Relaxed structures from a DFT study of gaseous c-Si5H10; name: cyclopentasilane

They can include metastable forms and fragments. An ion may have rearranged or come apart. Learned potentials proposed many of the starting structures.

The neutral form of the molecule with SMILES [SiH2]1[SiH2][SiH2][SiH2][SiH2]1 (10 H and 5 Si atoms, singlet), relaxed in ωB97X-D3(BJ):
15
pbc="F F F"
Si -0.1 -1.815 -0.669
Si -1.871 -0.519 0.149
Si -0.893 1.483 0.856
Si 1.117 1.544 -0.313
Si 1.815 -0.655 -0.026
H -0.14 -3.217 -0.173
H -0.166 -1.837 -2.157
H -2.86 -0.263 -0.934
H -2.571 -1.201 1.272
H -1.768 2.667 0.64
H -0.582 1.379 2.31
H 2.075 2.571 0.176
H 0.845 1.782 -1.759
H 2.068 -0.885 1.424
H 3.031 -1.033 -0.795

The cation of the molecule with SMILES [SiH2]1[SiH2][SiH2][SiH2][SiH2]1 (10 H and 5 Si atoms, charge +1, doublet), relaxed in ωB97X-D3(BJ):
15
pbc="F F F"
Si -0.666 -1.569 -0.476
Si -1.962 0.244 0.198
Si -0.472 1.895 -0.508
Si 1.576 0.775 -0.339
Si 1.197 -1.212 1.034
H -0.112 -1.419 -1.842
H -0.996 -2.986 -0.169
H -2.043 0.205 1.678
H -3.292 0.257 -0.449
H -0.663 2.231 -1.937
H -0.421 3.089 0.365
H 2.6 1.301 0.609
H 2.192 0.24 -1.572
H 2.298 -2.197 1.004
H 0.764 -0.853 2.402

The anion of the molecule with SMILES [SiH2]1[SiH2][SiH2][SiH2][SiH2]1 (10 H and 5 Si atoms, charge -1, doublet), relaxed in ωB97X-D3(BJ):
15
pbc="F F F"
Si -0.157 -1.846 -0.584
Si -1.875 -0.497 0.125
Si -0.948 1.502 0.773
Si 1.187 1.523 -0.067
Si 1.794 -0.682 -0.248
H -0.143 -3.157 0.168
H -0.33 -2.331 -2.004
H -2.952 -0.334 -0.921
H -2.661 -1.132 1.25
H -1.748 2.657 0.213
H -1.04 1.783 2.255
H 2.11 2.231 0.901
H 1.387 2.355 -1.312
H 2.658 -1.198 0.879
H 2.719 -0.874 -1.429

The neutral form of the molecule with SMILES [SiH]1[SiH2][SiH2][SiH2][SiH2]1 (9 H and 5 Si atoms, doublet), relaxed in ωB97X-D3(BJ):
14
pbc="F F F"
Si -1.854 -0.076 1.028
Si -1.037 1.75 -0.135
Si 1.238 1.247 -0.114
Si 1.339 -1.064 -0.465
Si -0.814 -1.87 -0.007
H -1.503 0.007 2.477
H -1.372 3.066 0.47
H -1.555 1.703 -1.531
H 1.75 1.537 1.255
H 2.05 2.017 -1.096
H 2.334 -1.678 0.457
H 1.74 -1.381 -1.864
H -1.509 -2.151 -1.292
H -0.807 -3.107 0.817

The cation of the molecule with SMILES [SiH]1[SiH2][SiH2][SiH2][SiH2]1 (9 H and 5 Si atoms, charge +1, singlet), relaxed in ωB97X-D3(BJ):
14
pbc="F F F"
Si -1.044 0.224 1.151
Si -1.038 1.812 -0.528
Si 1.113 1.106 -0.069
Si 1.354 -1.058 -0.907
Si -0.574 -1.848 0.188
H -1.492 0.538 2.524
H -1.369 3.187 -0.114
H -1.567 1.327 -1.816
H 0.589 0.509 1.411
H 2.143 2.018 0.472
H 2.598 -1.696 -0.424
H 1.248 -1.021 -2.383
H -1.682 -2.227 -0.717
H -0.28 -2.872 1.214

The anion of the molecule with SMILES [SiH]1[SiH2][SiH2][SiH2][SiH2]1 (9 H and 5 Si atoms, charge -1, singlet), relaxed in ωB97X-D3(BJ):
14
pbc="F F F"
Si -2.313 -0.008 0.771
Si -1.074 1.511 -0.511
Si 1.212 1.233 -0.109
Si 1.339 -1.076 0.223
Si -0.902 -1.698 -0.026
H -1.418 0.226 1.996
H -1.408 2.964 -0.319
H -1.238 1.298 -1.991
H 1.63 1.954 1.135
H 2.159 1.699 -1.177
H 1.83 -1.372 1.606
H 2.334 -1.72 -0.699
H -1.073 -1.955 -1.498
H -1.077 -3.056 0.597
